Relaxed surfaces of Zn4Hg4PbSn3O16 (P2)

Miller indices refer to the conventional cell with roughly a = 6.4 Å, b = 6.4 Å, c = 9.0 Å, beta = 89.8°. A slab's termination, or an adsorbate's site, needn't be the most stable one. Unless it was free, the lattice is the bulk crystal's, which may come from another functional.

A (001) slab (16 Hg, 64 O, 4 Pb, 12 Sn and 16 Zn atoms), relaxed in r2SCAN with the first 58 atoms held:
112
Lattice="9.0704 0 0 0.0502 9.0703 0 0 0 32.5219" pbc="T T F"
Hg 4.472 2.272 11.792
Hg 9.032 6.807 11.792
O 8.055 3.209 12.744
O 3.545 7.744 12.744
O 0.908 1.248 12.763
O 5.469 5.783 12.763
Zn 7.905 0.987 12.909
Sn 1.083 3.286 12.909
Zn 3.395 5.522 12.909
Sn 5.644 7.821 12.909
O 5.682 0.85 13.074
O 3.123 3.45 13.054
O 1.172 5.385 13.074
O 7.683 7.985 13.054
Hg 6.639 4.427 14.026
Hg 2.129 8.962 14.026
O 7.65 0.891 14.989
O 1.144 3.489 14.992
O 3.14 5.426 14.989
O 5.704 8.024 14.992
Zn 3.396 3.362 15.143
Zn 7.956 7.897 15.143
Sn 5.612 1.059 15.151
O 3.513 1.166 15.249
Sn 1.102 5.594 15.151
O 8.074 5.701 15.249
O 5.466 3.102 15.312
O 0.956 7.637 15.312
Hg 8.978 2.087 16.261
Hg 4.468 6.622 16.261
O 5.449 1.131 17.233
O 3.459 3.178 17.244
O 0.939 5.666 17.233
O 8.019 7.713 17.244
Pb 3.244 1.052 17.434
Zn 5.527 3.317 17.434
Pb 7.804 5.587 17.434
Zn 1.017 7.852 17.434
O 1.117 0.849 17.625
O 7.713 3.383 17.636
O 5.677 5.384 17.625
O 3.203 7.918 17.636
Hg 2.228 4.394 18.608
Hg 6.788 8.929 18.608
O 3.128 0.783 19.619
O 5.742 3.376 19.556
O 7.689 5.318 19.619
O 1.232 7.912 19.556
Zn 0.933 0.913 19.725
Sn 7.784 3.219 19.717
Zn 5.494 5.448 19.725
Sn 3.274 7.754 19.717
O 7.941 1.18 19.879
O 0.819 3.166 19.877
O 3.431 5.715 19.879
O 5.379 7.701 19.877
Hg 4.41 2.211 20.843
Hg 8.971 6.746 20.843
O 1.441 0.584 7.544
Hg 0.119 2.003 7.942
O 5.49 1.426 8.136
O 0.859 5.826 8.084
O 3.432 3.141 8.309
O 8.192 7.849 8.347
Pb 3.427 1.032 8.363
Pb 7.857 5.763 8.434
Zn 1.152 7.795 8.414
Zn 5.407 3.388 8.547
O 5.837 5.314 8.477
O 7.896 3.384 8.57
O 3.299 7.969 8.598
Hg 6.675 0.033 9.338
Hg 2.188 4.616 9.356
O 3.091 0.869 10.546
O 1.303 8.007 10.509
O 5.839 3.443 10.565
O 7.755 5.365 10.584
Zn 5.559 5.527 10.64
Sn 3.366 7.806 10.644
Sn 7.876 3.281 10.687
Zn 1.027 0.927 10.833
O 8.067 1.23 10.76
O 0.908 3.226 10.82
O 3.494 5.757 10.79
O 5.462 7.789 10.819
O 7.967 3.163 21.805
Zn 3.38 5.349 21.804
O 3.467 7.706 21.804
O 0.845 1.149 21.86
O 5.355 5.688 21.944
Sn 5.58 7.7 21.929
Zn 7.831 0.991 21.996
Sn 0.957 3.201 21.979
O 5.608 0.732 22.055
O 3.027 3.374 22.121
O 1.282 5.363 22.081
O 7.608 7.946 22.067
Hg 2.176 0.019 23.232
Hg 6.741 4.434 23.92
O 1.024 3.48 24.02
Zn 8.141 7.946 24.038
Sn 5.503 1.057 24.058
O 5.276 3.069 24.103
Sn 0.982 5.527 24.099
O 5.486 7.955 24.075
O 7.458 0.736 24.174
Zn 3.187 3.162 24.164
O 8.085 5.892 24.342
O 1.005 7.527 24.283
O 3.553 1.21 24.512
Hg 4.136 6.597 24.638
O 2.841 5.117 24.914

A (101) slab (16 Hg, 64 O, 4 Pb, 12 Sn and 16 Zn atoms), relaxed in r2SCAN:
112
Lattice="11.0532 0 0 0 12.792 0 0 0 24.9529" pbc="T T F"
Pb 9.263 4.524 7.071
Zn 3.741 7.913 7.565
O 2.21 6.907 7.923
O 7.863 5.84 8.083
O 10.813 10.434 8.096
Hg 2.197 4.943 8.322
Hg 7.806 7.794 8.364
Hg 1.297 11.612 8.373
O 5.324 8.045 8.526
Hg 7.147 1.218 8.563
O 2.86 9.432 8.567
O 5.188 1.682 8.673
O 8.394 3.297 8.729
O 10.755 4.8 8.732
O 8.616 12.642 8.725
O 2.639 0.219 8.789
O 2.704 3.086 8.825
O 5.254 4.812 8.833
O 5.47 11.206 8.79
O 10.852 7.886 8.868
O 10.961 1.706 8.957
O 8.181 9.663 8.958
Zn 7.201 4.738 9.643
Zn 7.317 11.322 9.554
Zn 4.475 12.757 9.554
Sn 1.723 8.054 9.658
Sn 4.607 9.637 9.702
Sn 4.549 3.209 9.828
Zn 4.844 6.441 9.842
Sn 10.043 9.593 9.767
Sn 1.718 1.65 9.93
Zn 10.001 0.217 10.024
Sn 10.037 3.268 9.977
Zn 10.249 6.359 9.986
O 3.61 7.9 10.625
O 9.444 11.258 10.788
O 3.569 1.669 10.89
O 9.202 4.94 10.877
O 0.819 9.477 10.854
O 6.293 3.333 11.014
O 6.412 6.177 11.046
O 0.964 6.663 10.97
O 3.79 11.12 10.975
O 6.376 12.545 11.025
O 0.684 0.304 11.136
O 0.733 3.092 11.141
O 3.867 4.731 11.143
O 9.532 8.049 11.114
O 6.056 9.576 11.146
O 9.364 1.798 11.266
Hg 7.476 7.995 11.809
Hg 1.737 11.288 11.886
Hg 7.277 1.497 12.033
Hg 1.842 4.891 12.018
Zn 0.09 8.036 12.383
Pb 5.441 11.219 12.43
Pb 5.59 4.823 12.522
Zn 10.941 1.64 12.57
Hg 3.754 7.893 12.92
Hg 9.19 11.287 12.934
Hg 3.556 1.599 13.144
Hg 9.295 4.892 13.066
O 1.668 8.194 13.687
O 1.499 1.653 13.839
O 4.975 3.18 13.807
O 10.347 6.7 13.817
O 10.299 9.488 13.812
O 7.165 11.127 13.81
O 4.655 6.149 13.928
O 4.738 9.729 13.939
O 4.619 12.573 13.907
O 10.067 0.267 13.983
O 7.242 4.724 13.978
O 10.212 3.081 14.099
O 7.462 8.065 14.063
O 1.829 11.336 14.076
O 1.587 4.862 14.165
O 7.421 1.504 14.328
Zn 1.031 6.613 14.929
Sn 9.313 8.046 15.023
Sn 0.994 9.664 14.976
Zn 0.783 12.755 14.966
Zn 6.188 0.045 15.111
Sn 6.483 9.605 15.125
Sn 0.988 3.197 15.186
Sn 9.309 1.658 15.295
Sn 6.424 3.241 15.251
Zn 3.83 11.134 15.31
Zn 3.714 4.926 15.399
Zn 6.556 6.361 15.399
O 2.851 3.267 15.995
O 0.071 8.102 15.996
O 0.179 1.49 16.085
O 8.328 9.482 16.128
O 5.777 11.208 16.12
O 5.562 4.81 16.163
O 2.416 6.246 16.228
O 8.392 6.615 16.164
O 2.637 9.693 16.224
O 0.277 11.196 16.22
O 5.843 8.078 16.28
O 5.708 1.649 16.427
O 8.171 3.036 16.386
Hg 3.884 7.614 16.39
Hg 3.225 1.398 16.589
Hg 9.735 5.216 16.58
Hg 8.834 11.339 16.63
O 0.219 4.038 16.857
O 3.168 12.236 16.87
O 8.822 0.511 17.029
Zn 7.29 1.517 17.388
Pb 1.768 10.92 17.882

A (001) slab (8 Hg, 32 O, 2 Pb, 6 Sn and 8 Zn atoms), relaxed in r2SCAN with the first 28 atoms held:
56
Lattice="6.396 0 0 0 6.4315 0 0 0 31.5732" pbc="T T F"
Hg 1.542 4.773 11.792
O 3.405 1.542 12.744
O 6.152 1.524 12.763
Sn 4.83 3.085 12.909
Zn 4.875 6.301 12.909
O 3.405 4.628 13.074
O 6.152 4.647 13.054
Hg 1.542 1.398 14.026
O 4.729 3.271 14.992
O 4.763 6.052 14.989
Zn 0.011 4.779 15.143
O 1.651 3.313 15.249
Sn 3.206 4.726 15.151
O 1.655 6.063 15.312
Hg 4.852 1.406 16.261
O 0.185 4.693 17.244
O 3.04 4.661 17.233
Pb 1.542 3.042 17.434
Zn 1.546 6.258 17.434
O 0.185 1.391 17.625
O 3.04 1.423 17.636
Hg 4.852 4.678 18.608
O 1.655 0.021 19.556
O 1.651 2.771 19.619
Zn 0.011 1.305 19.725
Sn 3.206 1.358 19.717
O 4.763 0.032 19.879
O 4.729 2.813 19.877
O 0.715 1.314 7.543
Hg 5.155 1.267 7.931
O 3.065 4.848 8.071
Pb 1.681 3.22 8.207
O 0.269 4.828 8.22
Zn 1.702 6.232 8.404
O 3.252 1.455 8.557
Hg 4.832 4.732 9.407
O 1.601 2.789 10.415
O 1.663 0.133 10.459
Sn 3.231 1.458 10.679
O 4.837 0.164 10.759
Zn 0.093 1.396 10.833
O 4.737 2.923 10.811
Hg 1.475 4.697 20.846
O 3.389 1.428 21.802
O 6.196 1.447 21.856
O 3.398 4.538 21.947
Sn 4.817 2.939 21.969
O 6.062 4.588 21.99
Zn 4.875 6.309 21.988
Hg 1.541 1.526 23.844
Sn 3.14 4.707 23.946
O 4.67 3.295 24.025
Zn 6.305 4.719 24.014
O 1.536 5.954 24.067
O 4.709 5.96 24.08
O 1.531 3.501 24.3

A (110) slab (12 Hg, 48 O, 3 Pb, 9 Sn and 12 Zn atoms), relaxed in r2SCAN with the first 30 atoms held:
84
Lattice="9.0514 0 0 0.0617 9.0702 0 0 0 28.0225" pbc="T T F"
Hg 1.25 2.251 11.745
Hg 5.752 6.941 11.742
O 4.749 1.394 12.726
O 6.7 3.36 12.674
Zn 6.836 1.106 12.8
O 0.31 5.843 12.763
O 2.244 7.801 12.756
Zn 0.123 8.03 12.83
Sn 4.618 3.434 12.891
Sn 2.392 5.758 12.912
O 8.938 1.03 12.97
O 2.537 3.651 12.964
O 4.468 5.534 12.969
O 7.055 8.105 13.059
Hg 3.485 0.053 13.913
Hg 7.986 4.587 14.068
O 4.488 3.61 14.93
O 2.567 5.599 14.95
O 6.956 0.988 14.995
O 8.988 8.109 15.017
Pb 0.093 1.243 15.095
Sn 6.907 7.96 15.103
Zn 2.4 3.538 15.218
Zn 4.649 5.682 15.191
O 2.28 1.343 15.348
O 0.299 3.368 15.296
O 6.732 5.923 15.272
O 4.83 7.904 15.326
Hg 5.752 2.431 16.278
Hg 1.312 6.811 16.28
O 2.784 8.334 7.7
Hg 1.313 6.977 7.865
O 0.402 1.27 8.11
O 4.84 6.054 8.22
O 6.726 7.782 8.18
O 2.059 3.226 8.337
O 9.003 5.604 8.334
O 4.403 1.045 8.438
Zn 6.845 5.722 8.444
Sn 2.366 1.241 8.472
Zn 9.017 3.222 8.452
O 7.088 3.699 8.516
Sn 4.784 8.076 8.462
Hg 3.499 4.608 8.598
Hg 7.97 0.117 9.355
O 2.473 0.929 10.449
O 4.415 8.145 10.432
Sn 6.783 3.41 10.521
O 8.915 3.535 10.524
O 7.012 5.536 10.529
Pb 0.134 5.709 10.596
Zn 4.598 1.218 10.655
O 6.703 1.355 10.704
O 0.316 7.863 10.677
O 4.739 3.357 10.77
O 2.29 5.858 10.785
Zn 2.401 8.007 10.815
Zn 6.966 5.749 17.205
O 6.781 7.89 17.225
O 0.276 1.325 17.312
O 2.268 3.303 17.31
O 4.842 5.958 17.325
Zn 0.135 3.463 17.361
Sn 4.723 8.02 17.385
O 2.644 8.184 17.448
O 4.46 1.031 17.465
Sn 2.329 1.244 17.487
O 7.021 3.75 17.563
O 8.979 5.576 17.559
Hg 3.587 4.553 18.558
Hg 8.072 0.072 19.442
O 2.632 0.959 19.488
Zn 4.56 1.405 19.534
Sn 6.923 3.408 19.54
Zn 2.45 8.025 19.548
O 4.621 8.113 19.505
O 8.978 3.496 19.55
Pb 0.382 5.607 19.643
O 6.617 1.426 19.704
O 0.466 7.748 19.796
O 4.954 3.364 19.872
O 2.417 6.001 19.891
Hg 5.882 6.694 20.089
O 7.272 5.298 20.432
